Relaxed structures: I4mm BaSrTi2O6(110) [perovskite (100)] on Fm-3m BaO(100)

1 cell of BaSrTi2O6(110) on 2 of BaO(100), with [1-1-1] along [001]; the film is strained by −1.1% and −1.6% in the plane and +2.1% along its normal. The learned potential PET-MAD placed the film on the substrate, for up to three pairs of terminations. DFT then relaxed up to 6 Å on each side of the interface, with the rest of the substrate held and the rest of the film rigid, and the same atoms of each slab alone.

The interface (19 Ba, 44 O, 5 Sr and 10 Ti atoms), relaxed in r2SCAN+rVV10:
78
Lattice="3.9007 3.9007 0 -3.9007 3.9007 0 0 0 50.4" pbc="T T F"
Ba -0.001 3.9 6.963
Ba 3.9 3.9 6.963
O -1.955 5.843 7.101
O 1.946 5.843 7.101
O -0.007 3.905 9.634
O 3.893 3.905 9.634
Ba -1.947 1.954 9.693
Ba 1.953 1.954 9.693
Ba 0 0 12.473
O -1.95 1.95 12.473
O 1.95 1.95 12.473
Ba 0 3.901 12.473
O 0 0 15.231
Ba -1.95 1.95 15.231
Ba 1.95 1.95 15.231
O 0 3.901 15.231
Ba 0 0 17.989
O -1.95 1.95 17.989
O 1.95 1.95 17.989
Ba 0 3.901 17.989
O 0.002 0.001 20.72
Ba -1.948 1.956 20.741
Ba 1.953 1.955 20.742
O 0.001 3.902 20.708
O -1.942 1.958 23.491
Ba -3.894 3.906 23.535
Ba 0.006 3.906 23.533
O -1.943 5.856 23.49
Ti -1.944 1.955 25.467
O 0.008 1.973 25.489
O -1.924 3.908 25.491
O 1.943 3.908 25.486
O 0.009 5.843 25.487
Ti -1.943 5.856 25.468
Ba 0.006 0.006 27.488
O -1.942 1.954 27.478
Sr 0.002 3.905 27.495
O -1.938 5.862 27.477
O -1.929 3.911 29.449
O 0.018 1.962 29.456
Ti 1.943 1.953 29.461
O 1.97 3.911 29.471
O 0.018 5.864 29.466
Ti 1.945 5.856 29.46
O -1.927 1.971 31.445
Ba 0 3.911 31.445
Sr 3.889 3.903 31.446
O -1.941 5.846 31.444
O 1.999 3.903 33.439
O 0.037 1.96 33.467
Ti 1.924 1.967 33.46
O -1.903 3.903 33.479
O 0.036 5.859 33.451
Ti 1.924 5.867 33.459
Ba 0 0.01 35.473
O -1.941 1.945 35.472
Sr -0.011 3.903 35.473
O -1.927 5.871 35.472
O 0.036 1.958 37.479
Ti 1.924 1.967 37.487
O -1.901 3.903 37.466
O 1.997 3.903 37.506
O 0.037 5.86 37.494
Ti 1.924 5.867 37.487
Sr -0.008 0.012 39.429
Ba 0.005 3.91 39.435
O -1.924 1.959 39.456
O -1.939 5.849 39.455
Ti -1.951 1.961 41.501
O 0.017 1.953 41.482
Ti 1.949 1.958 41.501
O -1.937 3.906 41.477
O 1.969 3.906 41.476
O 0.017 5.862 41.47
Sr 0.003 3.913 43.163
Ba 0.007 0.009 43.444
O -1.94 1.958 43.417
O -1.926 5.849 43.417

The strained slab of I4mm BaSrTi2O6(110) [perovskite (100)] alone (5 Ba, 30 O, 5 Sr and 10 Ti atoms), relaxed in r2SCAN+rVV10:
50
Lattice="3.9007 3.9007 0 -3.9007 3.9007 0 0 0 32" pbc="T T F"
O 0.065 1.934 7.034
O -1.876 3.855 7.046
O 1.992 3.858 7.027
O 0.066 5.796 7.04
Ti -1.992 2.009 7.142
Ti 1.906 2.016 7.14
Sr -0.014 3.926 8.873
Ba 0.003 0.016 8.957
O -1.929 1.943 9.013
O -1.924 5.856 9.011
O 0.035 1.949 11.008
Ti 1.921 1.971 11.023
O -1.914 3.904 10.993
O 1.993 3.903 11.027
O 0.036 5.859 11.012
Ti 1.924 5.874 11.022
O -1.925 1.973 12.984
Ba 0.002 3.913 12.985
Sr 3.891 3.905 12.985
O -1.939 5.848 12.983
O 0.039 1.962 15.006
Ti 1.926 1.969 14.999
O -1.902 3.905 15.018
O 2.001 3.905 14.978
O 0.038 5.861 14.99
Ti 1.926 5.869 14.998
Ba 0.002 0.012 17.012
O -1.939 1.947 17.011
Sr -0.009 3.905 17.012
O -1.925 5.873 17.011
O 0.038 1.96 19.018
Ti 1.926 1.969 19.026
O -1.899 3.905 19.005
O 1.999 3.905 19.045
O 0.038 5.862 19.034
Ti 1.926 5.869 19.026
Sr -0.006 0.014 20.969
O -1.922 1.961 20.995
Ba 0.007 3.912 20.974
O -1.937 5.851 20.994
Ti -1.949 1.963 23.041
O 0.019 1.955 23.021
Ti 1.951 1.96 23.041
O -1.935 3.908 23.016
O 1.971 3.908 23.015
O 0.019 5.864 23.009
Sr 0.005 3.915 24.702
Ba 0.008 0.011 24.983
O -1.938 1.96 24.956
O -1.924 5.851 24.956
